Relaxed point defects in SiC (P63mc)

Each is one defect in a periodic cell, named by the atoms that it adds and removes. Nearby atoms may have rearranged, and its site needn't be the most stable one. Unless it was free, the lattice is the bulk crystal's, which may come from another functional.

V in place of one Si atom (C72Si71V, charge +1), loosely relaxed in r2SCAN:
144
Lattice="9.237 0 0 4.6185 7.9995 0 0 0 20.1367" pbc="T T T"
C 0.001 0 1.885
C 3.08 0.001 1.885
C 6.159 0 1.886
C 1.54 2.666 1.885
C 4.62 2.668 1.883
C 7.698 2.667 1.885
C 3.08 5.332 1.885
C 6.159 5.333 1.886
C 9.238 5.334 1.886
Si 3.084 1.781 2.501
Si 6.16 1.781 2.501
Si 9.24 1.78 2.499
Si 4.623 4.448 2.507
Si 7.702 4.448 2.503
Si 10.781 4.447 2.502
Si 6.163 7.113 2.503
Si 9.241 7.114 2.508
Si 12.32 7.112 2.502
C 3.088 1.788 4.399
C 6.161 1.786 4.399
C 9.243 1.782 4.409
C 4.627 4.451 4.401
C 7.704 4.451 4.402
C 10.788 4.451 4.4
C 6.166 7.116 4.402
C 9.244 7.117 4.404
C 12.323 7.113 4.4
Si 1.56 0.894 5.009
Si 4.627 0.897 5.031
Si 7.695 0.891 5.005
Si 3.092 3.566 5.033
Si 6.167 3.565 5.032
Si 9.249 3.573 5.008
Si 4.629 6.229 5.033
Si 7.709 6.232 5.034
Si 10.785 6.23 5.031
C 1.603 0.885 6.917
C 4.629 0.898 6.93
C 7.653 0.87 6.916
C 3.099 3.571 6.932
C 6.17 3.568 6.931
C 9.259 3.616 6.916
C 4.632 6.234 6.932
C 7.712 6.233 6.932
C 10.786 6.231 6.93
V 9.238 1.781 7.517
Si 3.108 1.805 7.575
Si 6.144 1.803 7.577
Si 4.632 4.455 7.566
Si 7.688 4.465 7.572
Si 10.81 4.459 7.573
Si 6.171 7.096 7.571
Si 9.246 7.119 7.566
Si 12.327 7.092 7.575
C 7.704 4.454 9.449
C 10.786 4.454 9.45
C 6.168 7.114 9.448
C 9.246 7.118 9.448
C 3.09 1.785 9.451
C 6.16 1.785 9.453
C 9.242 1.782 9.455
C 4.627 4.452 9.451
C 12.321 7.111 9.451
Si 3.087 0.002 10.084
Si 6.161 0.003 10.085
Si 1.565 2.683 10.083
Si 4.622 2.675 10.092
Si 7.68 2.683 10.083
Si 3.086 5.334 10.092
Si 6.161 5.336 10.089
Si 9.243 5.34 10.085
Si 4.623 7.977 10.082
C 0.002 0.001 11.962
C 3.08 0.001 11.963
C 6.159 0.001 11.964
C 1.539 2.666 11.962
C 4.619 2.668 11.969
C 7.7 2.667 11.962
C 3.08 5.333 11.969
C 6.16 5.334 11.967
C 9.238 5.334 11.964
Si 1.539 0.886 12.593
Si 4.617 0.886 12.595
Si 7.695 0.886 12.592
Si 3.079 3.554 12.597
Si 6.154 3.555 12.596
Si 9.235 3.555 12.593
Si 4.617 6.217 12.596
Si 7.696 6.22 12.595
Si 10.774 6.22 12.596
C 1.535 0.883 14.474
C 4.614 0.883 14.476
C 7.693 0.884 14.473
C 3.072 3.549 14.476
C 6.154 3.549 14.476
C 9.232 3.549 14.474
C 4.613 6.217 14.476
C 7.692 6.216 14.476
C 10.771 6.217 14.476
Si 3.072 1.769 15.107
Si 6.15 1.769 15.106
Si 9.229 1.77 15.105
Si 4.611 4.435 15.106
Si 7.69 4.436 15.106
Si 10.768 4.437 15.107
Si 6.15 7.103 15.106
Si 9.229 7.102 15.108
Si 12.308 7.103 15.106
C 3.068 1.767 16.998
C 6.147 1.767 16.998
C 9.226 1.767 16.997
C 4.607 4.433 16.998
C 7.686 4.433 16.998
C 10.765 4.433 16.998
C 6.147 7.1 16.997
C 9.226 7.1 16.998
C 12.305 7.1 16.998
Si 1.531 0.88 17.618
Si 4.61 0.881 17.618
Si 7.69 0.881 17.618
Si 3.07 3.547 17.618
Si 6.15 3.547 17.618
Si 9.229 3.547 17.618
Si 4.61 6.213 17.618
Si 7.689 6.214 17.618
Si 10.768 6.213 17.618
C 1.533 0.882 19.507
C 4.613 0.882 19.507
C 7.691 0.882 19.507
C 3.072 3.549 19.508
C 6.152 3.549 19.508
C 9.231 3.55 19.507
C 4.613 6.215 19.508
C 7.692 6.215 19.507
C 10.77 6.215 19.508
Si 4.615 2.663 20.126
Si 7.694 2.663 20.126
Si 10.773 2.663 20.126
Si 6.156 5.33 20.127
Si 9.234 5.33 20.128
Si 12.313 5.329 20.127
Si 4.615 7.995 20.126
Si 7.695 7.995 20.128
Si 10.773 7.995 20.128

Fe in place of one Si atom (C72FeSi71, charge -2, atomic moments summing to 3.6 μB), loosely relaxed in r2SCAN:
144
Lattice="9.237 0 0 4.6185 7.9995 0 0 0 20.1367" pbc="T T T"
Si 9.233 5.329 0.003
Si 7.696 7.992 0.004
Si 10.767 7.99 0.005
C 1.541 2.666 1.896
C 4.619 2.665 1.89
C 7.697 2.667 1.895
C 3.08 5.332 1.89
C 6.159 5.332 1.89
C 9.237 5.337 1.9
C 4.619 7.998 1.895
C 7.702 7.995 1.901
C 10.772 7.996 1.902
Si 3.082 1.779 2.511
Si 6.162 1.78 2.512
Si 9.242 1.781 2.513
Si 4.623 4.446 2.509
Si 7.703 4.448 2.514
Si 10.779 4.447 2.512
Si 6.163 7.114 2.514
Si 9.239 7.112 2.522
Si 12.319 7.113 2.512
C 3.087 1.786 4.405
C 6.166 1.786 4.405
C 9.245 1.786 4.406
C 4.627 4.452 4.402
C 7.705 4.452 4.406
C 10.785 4.453 4.405
C 6.166 7.118 4.406
C 9.245 7.119 4.412
C 12.325 7.119 4.405
Si 1.55 0.9 5.036
Si 4.63 0.902 5.035
Si 7.709 0.9 5.036
Si 3.091 3.567 5.034
Si 6.169 3.567 5.035
Si 9.248 3.567 5.035
Si 4.629 6.233 5.035
Si 7.707 6.232 5.036
Si 10.789 6.233 5.035
C 1.554 0.905 6.929
C 4.633 0.907 6.925
C 7.712 0.905 6.929
C 3.095 3.572 6.926
C 6.171 3.571 6.928
C 9.251 3.572 6.929
C 4.633 6.237 6.928
C 7.71 6.236 6.927
C 10.793 6.237 6.925
Si 9.249 7.124 7.549
Si 3.091 1.792 7.559
Si 6.169 1.791 7.56
Si 9.248 1.791 7.562
Si 4.63 4.457 7.561
Si 7.707 4.457 7.56
Si 10.789 4.457 7.559
Si 6.169 7.123 7.56
Si 12.328 7.123 7.56
C 3.089 1.79 9.437
C 6.167 1.789 9.438
C 9.246 1.788 9.442
C 4.627 4.454 9.442
C 7.706 4.453 9.439
C 10.788 4.454 9.437
C 6.166 7.12 9.439
C 9.248 7.121 9.418
C 12.327 7.12 9.439
Si 0.006 0.008 10.086
Si 3.092 0.005 10.067
Si 6.161 0.005 10.072
Si 1.547 2.674 10.083
Si 4.625 2.673 10.082
Si 7.703 2.673 10.086
Si 3.084 5.341 10.082
Si 6.165 5.34 10.082
Si 9.244 5.347 10.067
C 6.155 -0.001 11.937
C 9.24 5.346 11.93
C 7.71 7.997 11.929
C 0.002 0.004 11.958
C 1.543 2.669 11.953
C 4.621 2.669 11.96
C 7.702 2.668 11.958
C 3.082 5.335 11.96
C 6.16 5.335 11.96
Si 1.55 0.883 12.603
Si 4.618 0.881 12.592
Si 7.691 0.884 12.613
Si 3.075 3.552 12.6
Si 6.163 3.551 12.599
Si 9.238 3.566 12.603
Si 4.618 6.228 12.599
Si 7.702 6.224 12.591
Si 10.771 6.224 12.592
C 1.629 0.832 14.425
C 7.596 0.827 14.441
C 9.237 3.659 14.425
C 4.611 0.885 14.473
C 3.076 3.549 14.48
C 6.155 3.547 14.478
C 4.614 6.219 14.478
C 7.687 6.212 14.472
C 10.774 6.212 14.474
Si 3.057 1.751 15.094
Si 6.157 1.753 15.096
Fe 9.224 1.768 15.113
Si 4.613 4.436 15.099
Si 7.715 4.43 15.087
Si 10.748 4.431 15.093
Si 6.159 7.127 15.088
Si 9.225 7.098 15.092
Si 12.298 7.115 15.095
C 3.058 1.759 17
C 6.14 1.758 17.001
C 4.604 4.429 17
C 7.686 4.429 16.996
C 10.755 4.424 17
C 6.146 7.097 16.996
C 9.222 7.095 16.997
C 12.296 7.094 17.001
C 9.211 1.753 17.134
Si 1.503 0.881 17.622
Si 4.603 0.878 17.611
Si 7.696 0.881 17.634
Si 3.061 3.539 17.609
Si 6.154 3.539 17.608
Si 9.218 3.518 17.621
Si 4.607 6.217 17.608
Si 7.683 6.207 17.609
Si 10.764 6.204 17.611
C 1.544 0.873 19.534
C 4.61 0.877 19.514
C 7.675 0.87 19.539
C 3.071 3.545 19.511
C 6.152 3.545 19.511
C 9.23 3.559 19.534
C 4.611 6.213 19.51
C 7.691 6.213 19.513
C 10.766 6.213 19.514
Si 4.614 2.658 20.127
Si 7.695 2.658 20.132
Si 10.77 2.659 20.134
Si 6.153 5.326 20.127
Si 12.31 5.327 20.127
Si 13.85 7.996 20.131

Fe in place of one Si atom (C72FeSi71), loosely relaxed in r2SCAN:
144
Lattice="9.237 0 0 4.6185 7.9995 0 0 0 20.1367" pbc="T T T"
Si 9.228 0.004 -0.001
Si 4.612 2.662 0.002
Si 6.151 5.329 0.005
Si 9.23 5.329 0.004
Si 12.309 5.33 0.004
Si 7.689 7.996 0.004
Si 10.769 7.995 0.004
C 1.554 2.676 1.886
C 4.617 2.669 1.891
C 7.686 2.671 1.887
C 6.156 5.334 1.892
C 9.232 5.334 1.894
C 12.315 5.335 1.892
C 4.613 7.989 1.887
C 7.695 7.994 1.894
C 10.767 7.996 1.893
Si 3.082 1.764 2.532
Si 6.162 1.768 2.528
Fe 9.246 1.788 2.516
Si 4.622 4.45 2.521
Si 7.7 4.45 2.523
Si 10.768 4.456 2.53
Si 6.159 7.115 2.522
Si 9.236 7.112 2.52
Si 12.307 7.123 2.527
C 3.087 1.782 4.414
C 6.16 1.782 4.411
C 9.243 1.786 4.418
C 4.622 4.45 4.408
C 7.7 4.453 4.409
C 10.781 4.454 4.412
C 6.163 7.114 4.408
C 9.241 7.116 4.408
C 12.317 7.117 4.411
Si 1.552 0.893 5.035
Si 4.627 0.896 5.043
Si 7.702 0.896 5.035
Si 3.085 3.564 5.04
Si 6.165 3.563 5.039
Si 9.243 3.572 5.035
Si 4.625 6.232 5.039
Si 7.703 6.231 5.042
Si 10.783 6.231 5.043
C 1.55 0.9 6.935
C 4.629 0.9 6.935
C 7.708 0.901 6.935
C 3.089 3.568 6.934
C 6.167 3.567 6.932
C 9.246 3.569 6.935
C 4.628 6.234 6.933
C 7.708 6.234 6.934
C 10.786 6.235 6.935
Si 3.087 1.787 7.559
Si 6.165 1.787 7.558
Si 9.244 1.787 7.556
Si 4.625 4.454 7.558
Si 7.703 4.454 7.559
Si 10.783 4.455 7.559
Si 6.165 7.119 7.558
Si 9.244 7.12 7.561
Si 12.323 7.12 7.558
C 3.083 1.785 9.447
C 6.163 1.785 9.446
C 9.242 1.785 9.446
C 4.623 4.452 9.446
C 7.702 4.451 9.446
C 10.781 4.452 9.447
C 6.162 7.118 9.446
C 9.241 7.118 9.447
C 12.321 7.119 9.446
Si 3.08 0.005 10.073
Si 6.16 0.005 10.073
Si 9.239 0.005 10.073
Si 4.62 2.671 10.073
Si 7.699 2.671 10.073
Si 10.778 2.671 10.073
Si 6.16 5.338 10.073
Si 9.238 5.338 10.073
Si 12.318 5.338 10.073
C 3.076 0.001 11.961
C 6.156 0.001 11.961
C 9.235 0.001 11.962
C 4.616 2.667 11.961
C 7.696 2.667 11.961
C 10.774 2.667 11.962
C 6.156 5.333 11.961
C 9.235 5.333 11.961
C 12.314 5.334 11.961
Si 1.534 0.887 12.586
Si 4.613 0.886 12.585
Si 7.692 0.887 12.586
Si 3.074 3.553 12.586
Si 6.153 3.553 12.586
Si 9.232 3.553 12.587
Si 4.614 6.22 12.586
Si 7.692 6.22 12.586
Si 10.771 6.22 12.586
C 1.531 0.883 14.474
C 4.61 0.882 14.473
C 7.688 0.883 14.474
C 3.07 3.549 14.474
C 6.15 3.549 14.473
C 9.228 3.549 14.474
C 4.61 6.215 14.474
C 7.689 6.216 14.473
C 10.768 6.216 14.474
Si 3.068 1.769 15.104
Si 6.146 1.77 15.104
Si 9.225 1.769 15.104
Si 4.607 4.435 15.104
Si 7.686 4.436 15.104
Si 10.765 4.436 15.104
Si 6.147 7.102 15.104
Si 9.225 7.102 15.104
Si 12.304 7.101 15.104
C 3.064 1.766 16.997
C 6.142 1.767 16.997
C 9.221 1.766 16.998
C 4.603 4.432 16.998
C 7.682 4.433 16.997
C 10.762 4.433 16.997
C 6.143 7.099 16.997
C 9.222 7.099 16.998
C 12.301 7.098 16.998
Si 1.528 0.88 17.62
Si 4.606 0.88 17.623
Si 7.683 0.879 17.62
Si 3.067 3.546 17.622
Si 6.146 3.547 17.622
Si 9.225 3.547 17.62
Si 4.607 6.213 17.622
Si 7.685 6.213 17.624
Si 10.764 6.212 17.624
C 1.53 0.88 19.507
C 4.608 0.882 19.512
C 7.685 0.88 19.506
C 3.07 3.55 19.511
C 6.148 3.55 19.511
C 9.226 3.551 19.507
C 4.61 6.214 19.511
C 7.687 6.215 19.513
C 10.767 6.215 19.513
Si 7.696 2.657 20.132
Si 10.763 2.659 20.128

Fe in place of one Si atom (C72FeSi71, charge +2, atomic moments summing to 2 μB), relaxed in r2SCAN:
144
Lattice="9.237 0 0 4.6185 7.9995 0 0 0 20.1367" pbc="T T T"
C 1.559 2.675 1.886
C 4.622 2.672 1.888
C 7.687 2.659 1.885
C 3.085 5.333 1.888
C 6.157 5.333 1.889
C 9.234 5.334 1.889
C 7.698 7.994 1.889
C 10.768 7.993 1.887
C 13.846 7.997 1.885
Si 3.106 1.742 2.549
Si 6.143 1.741 2.547
Fe 9.248 1.786 2.514
Si 4.626 4.45 2.531
Si 7.708 4.475 2.539
Si 10.762 4.485 2.547
Si 6.19 7.107 2.539
Si 9.236 7.109 2.524
Si 12.279 7.116 2.545
C 3.089 1.781 4.412
C 6.158 1.781 4.412
C 9.244 1.784 4.398
C 4.623 4.448 4.405
C 7.699 4.453 4.406
C 10.784 4.453 4.411
C 6.165 7.11 4.406
C 9.241 7.114 4.406
C 12.318 7.111 4.411
Si 1.581 0.873 5.045
Si 7.672 0.876 5.047
Si 9.242 3.603 5.044
Si 4.626 0.888 5.062
Si 3.091 3.564 5.051
Si 6.161 3.565 5.051
Si 4.626 6.223 5.051
Si 7.708 6.23 5.059
Si 10.778 6.232 5.062
C 1.546 0.9 6.925
C 4.63 0.897 6.937
C 7.712 0.9 6.926
C 3.091 3.565 6.929
C 6.168 3.565 6.929
C 9.248 3.56 6.925
C 4.629 6.23 6.929
C 7.709 6.232 6.935
C 10.787 6.232 6.936
Si 3.09 1.79 7.567
Si 6.163 1.79 7.568
Si 9.245 1.785 7.565
Si 4.627 4.451 7.567
Si 7.7 4.452 7.566
Si 10.791 4.451 7.567
Si 6.164 7.112 7.567
Si 9.245 7.117 7.575
Si 12.327 7.112 7.568
C 3.083 1.782 9.442
C 6.166 1.782 9.443
C 9.243 1.783 9.439
C 4.625 4.45 9.442
C 7.705 4.448 9.442
C 10.781 4.449 9.442
C 6.164 7.117 9.442
C 9.243 7.116 9.448
C 12.322 7.117 9.442
Si 0.003 0.003 10.075
Si 3.082 0.002 10.075
Si 6.162 0.003 10.076
Si 1.542 2.669 10.074
Si 4.622 2.67 10.074
Si 7.701 2.669 10.074
Si 3.083 5.335 10.074
Si 6.161 5.335 10.073
Si 9.24 5.335 10.075
C 0.001 0 11.957
C 3.08 0 11.958
C 6.159 0 11.958
C 1.54 2.667 11.957
C 4.619 2.666 11.957
C 7.698 2.666 11.957
C 3.079 5.334 11.957
C 6.159 5.334 11.956
C 9.238 5.333 11.958
Si 1.538 0.886 12.581
Si 4.616 0.886 12.582
Si 7.695 0.886 12.582
Si 3.077 3.553 12.58
Si 6.155 3.553 12.58
Si 9.235 3.553 12.581
Si 4.616 6.219 12.58
Si 7.695 6.219 12.582
Si 10.774 6.219 12.583
C 1.535 0.884 14.471
C 4.614 0.884 14.473
C 7.692 0.884 14.472
C 3.075 3.551 14.472
C 6.153 3.55 14.472
C 9.232 3.551 14.47
C 4.614 6.217 14.472
C 7.694 6.217 14.472
C 10.771 6.217 14.473
Si 3.072 1.77 15.092
Si 6.15 1.771 15.093
Si 9.23 1.77 15.091
Si 4.611 4.437 15.093
Si 7.69 4.437 15.091
Si 10.769 4.437 15.092
Si 6.151 7.103 15.092
Si 9.229 7.103 15.096
Si 12.308 7.102 15.093
C 3.07 1.768 16.996
C 6.146 1.769 16.997
C 9.226 1.768 16.994
C 4.609 4.435 17.007
C 7.687 4.436 16.994
C 10.767 4.435 16.995
C 6.149 7.099 16.995
C 9.226 7.101 16.999
C 12.305 7.098 16.997
Si 1.534 0.879 17.593
Si 4.61 0.88 17.608
Si 7.687 0.879 17.593
Si 3.068 3.546 17.602
Si 6.155 3.547 17.604
Si 9.229 3.55 17.593
Si 4.612 6.219 17.604
Si 7.69 6.214 17.609
Si 10.767 6.214 17.608
C 1.537 0.883 19.501
C 4.612 0.883 19.511
C 7.687 0.881 19.5
C 3.076 3.551 19.516
C 6.153 3.552 19.52
C 9.232 3.552 19.501
C 4.614 6.216 19.521
C 7.693 6.216 19.512
C 10.77 6.216 19.511
Si 9.232 0.015 20.086
Si 4.616 2.657 20.126
Si 7.708 2.653 20.086
Si 10.765 2.658 20.083
Si 6.161 5.334 20.132
Si 9.234 5.333 20.124
Si 12.308 5.334 20.127
Si 7.698 7.994 20.124
Si 10.768 7.993 20.123

Fe in place of one Si atom (C72FeSi71, charge -4, atomic moments summing to 3.4 μB), loosely relaxed in r2SCAN:
144
Lattice="9.237 0 0 4.6185 7.9995 0 0 0 20.1367" pbc="T T T"
Si 1.535 2.656 0.029
Si 4.614 2.659 0.007
Si 7.687 2.658 0.022
Si 3.08 5.313 0.007
Si 6.148 5.315 0.009
Si 9.234 5.315 0.009
Si 4.615 7.975 0.016
Si 7.689 7.988 0.009
Si 10.777 7.989 0.009
C 1.627 2.72 1.847
C 7.604 2.721 1.833
C 4.618 7.873 1.831
C 3.081 0.002 1.891
C 4.619 2.656 1.895
C 6.164 5.332 1.897
C 9.241 5.33 1.89
C 12.309 5.334 1.895
C 10.773 7.995 1.893
Si 3.058 1.799 2.503
Si 6.182 1.798 2.5
Si 4.622 4.447 2.507
Si 7.702 4.416 2.497
Si 10.783 4.416 2.501
Si 6.139 7.124 2.499
Si 9.237 7.11 2.512
Si 12.341 7.118 2.502
Fe 9.227 1.747 2.563
C 3.09 1.792 4.408
C 6.166 1.795 4.403
C 4.626 4.46 4.405
C 7.707 4.459 4.406
C 10.782 4.466 4.408
C 6.164 7.13 4.405
C 9.245 7.128 4.406
C 12.326 7.13 4.404
C 9.25 1.8 4.566
Si 1.538 0.919 5.044
Si 4.632 0.914 5.033
Si 7.723 0.92 5.038
Si 3.084 3.573 5.031
Si 6.173 3.574 5.034
Si 9.249 3.562 5.046
Si 4.629 6.246 5.034
Si 7.702 6.239 5.029
Si 10.794 6.243 5.033
C 4.633 0.918 6.934
C 7.696 0.911 6.947
C 3.089 3.584 6.933
C 6.172 3.585 6.936
C 4.632 6.253 6.935
C 7.709 6.25 6.931
C 10.79 6.253 6.933
C 1.571 0.909 6.951
C 9.251 3.605 6.952
Si 9.248 1.806 7.544
Si 3.092 1.801 7.569
Si 6.169 1.802 7.569
Si 4.627 4.471 7.563
Si 7.711 4.473 7.57
Si 10.784 4.476 7.57
Si 6.172 7.14 7.569
Si 9.246 7.137 7.561
Si 12.324 7.141 7.568
C 9.244 1.803 9.436
C 4.626 4.47 9.448
C 9.242 7.135 9.445
C 3.089 1.805 9.451
C 6.163 1.805 9.452
C 7.699 4.471 9.451
C 10.787 4.471 9.451
C 6.163 7.132 9.451
C 12.323 7.132 9.451
Si 3.081 0.019 10.074
Si 6.161 0.019 10.075
Si 9.242 0.023 10.072
Si 4.622 2.686 10.08
Si 7.706 2.685 10.071
Si 10.778 2.685 10.071
Si 6.162 5.353 10.081
Si 9.24 5.35 10.074
Si 12.321 5.351 10.08
C 3.079 0.004 11.959
C 6.157 0.004 11.959
C 9.236 0.005 11.957
C 4.62 2.672 11.962
C 7.698 2.671 11.956
C 10.776 2.671 11.955
C 6.156 5.338 11.964
C 9.237 5.339 11.958
C 12.318 5.338 11.962
Si 1.537 0.888 12.574
Si 4.617 0.888 12.576
Si 7.694 0.888 12.576
Si 3.076 3.554 12.574
Si 6.157 3.553 12.579
Si 9.235 3.554 12.573
Si 4.615 6.223 12.58
Si 7.696 6.221 12.577
Si 10.775 6.22 12.576
C 1.533 0.871 14.467
C 4.612 0.87 14.469
C 7.692 0.871 14.468
C 3.071 3.536 14.464
C 6.154 3.537 14.469
C 9.231 3.537 14.466
C 4.614 6.207 14.47
C 7.692 6.204 14.47
C 10.769 6.203 14.469
Si 3.069 1.755 15.091
Si 6.149 1.754 15.09
Si 9.228 1.756 15.092
Si 4.609 4.421 15.082
Si 7.69 4.421 15.092
Si 10.767 4.42 15.091
Si 6.151 7.09 15.093
Si 9.228 7.088 15.093
Si 12.307 7.089 15.09
C 3.067 1.74 16.989
C 6.145 1.74 16.987
C 9.223 1.74 16.991
C 4.606 4.406 16.969
C 7.684 4.406 16.991
C 10.764 4.407 16.989
C 6.144 7.073 16.991
C 9.225 7.073 16.995
C 12.303 7.072 16.988
Si 1.53 0.859 17.626
Si 4.609 0.859 17.623
Si 7.686 0.857 17.624
Si 3.075 3.526 17.618
Si 6.14 3.525 17.616
Si 9.228 3.523 17.627
Si 4.607 6.181 17.615
Si 7.686 6.189 17.623
Si 10.769 6.188 17.624
C 1.534 0.869 19.504
C 4.612 0.871 19.509
C 7.691 0.87 19.501
C 3.076 3.538 19.49
C 6.143 3.54 19.485
C 9.227 3.541 19.505
C 4.611 6.195 19.483
C 7.688 6.202 19.509
C 10.772 6.205 19.51

Fe in place of one Si atom (C72FeSi71, charge -1, atomic moments summing to 4.2 μB), relaxed in r2SCAN:
144
Lattice="9.237 0 0 4.6185 7.9995 0 0 0 20.1367" pbc="T T T"
Si 7.695 2.661 0.001
Si 10.771 2.661 0.001
Si 9.233 5.331 0.005
Si 7.696 7.993 0.005
Si 10.769 7.993 0.005
Si 13.851 7.997 0.001
C 0.001 -0.001 1.896
C 1.541 2.667 1.897
C 4.619 2.667 1.89
C 7.697 2.668 1.896
C 3.08 5.333 1.89
C 6.159 5.333 1.891
C 9.238 5.336 1.898
C 7.701 7.998 1.898
C 10.774 7.998 1.898
Si 3.084 1.78 2.516
Si 6.161 1.781 2.515
Si 9.241 1.781 2.516
Si 4.622 4.447 2.513
Si 7.702 4.448 2.516
Si 10.78 4.448 2.516
Si 6.162 7.114 2.516
Si 9.241 7.114 2.522
Si 12.319 7.114 2.515
C 3.086 1.785 4.405
C 6.165 1.785 4.405
C 9.245 1.785 4.406
C 4.626 4.451 4.403
C 7.705 4.451 4.406
C 10.785 4.451 4.405
C 6.166 7.117 4.405
C 9.244 7.118 4.41
C 12.323 7.117 4.405
Si 1.55 0.898 5.038
Si 4.629 0.899 5.036
Si 7.708 0.898 5.036
Si 3.09 3.565 5.036
Si 6.168 3.565 5.036
Si 9.248 3.565 5.037
Si 4.629 6.231 5.036
Si 7.707 6.231 5.038
Si 10.788 6.231 5.036
C 1.553 0.901 6.93
C 4.632 0.903 6.926
C 7.711 0.901 6.928
C 3.093 3.568 6.928
C 6.171 3.568 6.927
C 9.25 3.568 6.93
C 4.632 6.234 6.927
C 7.709 6.233 6.927
C 10.792 6.233 6.926
Si 9.248 7.12 7.549
Si 3.09 1.788 7.558
Si 6.168 1.788 7.557
Si 9.247 1.787 7.56
Si 4.629 4.454 7.559
Si 7.707 4.453 7.558
Si 10.788 4.454 7.558
Si 6.168 7.12 7.558
Si 12.327 7.12 7.557
C 3.087 1.786 9.439
C 6.166 1.786 9.438
C 9.245 1.785 9.442
C 4.626 4.451 9.442
C 7.705 4.451 9.44
C 10.786 4.451 9.439
C 6.165 7.117 9.439
C 9.245 7.118 9.423
C 12.325 7.117 9.438
Si 0.005 0.005 10.079
Si 3.088 0.002 10.066
Si 6.16 0.002 10.065
Si 1.545 2.671 10.079
Si 4.624 2.67 10.076
Si 7.702 2.671 10.079
Si 3.084 5.338 10.077
Si 6.163 5.338 10.077
Si 9.242 5.342 10.066
C 9.238 5.342 11.937
C 7.705 7.996 11.937
C 10.77 7.996 11.936
C 0.001 0.002 11.958
C 1.541 2.668 11.957
C 4.619 2.667 11.958
C 7.7 2.667 11.958
C 3.08 5.333 11.959
C 6.158 5.333 11.96
Si 1.546 0.883 12.593
Si 4.616 0.882 12.585
Si 7.687 0.882 12.592
Si 3.075 3.552 12.594
Si 6.159 3.551 12.593
Si 9.236 3.562 12.593
Si 4.616 6.224 12.593
Si 7.699 6.221 12.587
Si 10.771 6.222 12.586
C 1.621 0.833 14.435
C 7.601 0.831 14.434
C 9.231 3.649 14.435
C 4.611 0.884 14.471
C 3.074 3.55 14.478
C 6.154 3.549 14.476
C 4.613 6.218 14.476
C 7.689 6.214 14.472
C 10.771 6.213 14.471
Si 3.065 1.761 15.097
Si 6.151 1.761 15.098
Fe 9.225 1.767 15.109
Si 4.611 4.437 15.1
Si 7.702 4.438 15.094
Si 10.757 4.435 15.097
Si 6.158 7.112 15.095
Si 9.226 7.1 15.095
Si 12.301 7.108 15.097
C 3.065 1.765 17
C 6.146 1.764 16.999
C 4.607 4.433 16.999
C 7.688 4.433 16.999
C 10.763 4.432 16.999
C 6.148 7.1 16.999
C 9.226 7.099 16.998
C 12.301 7.1 16.999
C 9.223 1.765 17.114
Si 1.524 0.883 17.629
Si 4.608 0.881 17.615
Si 7.693 0.882 17.63
Si 3.068 3.545 17.615
Si 6.153 3.544 17.614
Si 9.227 3.539 17.628
Si 4.609 6.218 17.614
Si 7.688 6.212 17.615
Si 10.768 6.211 17.616
C 1.541 0.876 19.531
C 4.611 0.88 19.514
C 7.681 0.876 19.531
C 3.071 3.548 19.512
C 6.152 3.549 19.512
C 9.23 3.558 19.531
C 4.612 6.216 19.512
C 7.692 6.215 19.513
C 10.768 6.215 19.514
Si 4.615 2.661 20.132
Si 6.155 5.329 20.133
Si 12.312 5.329 20.132
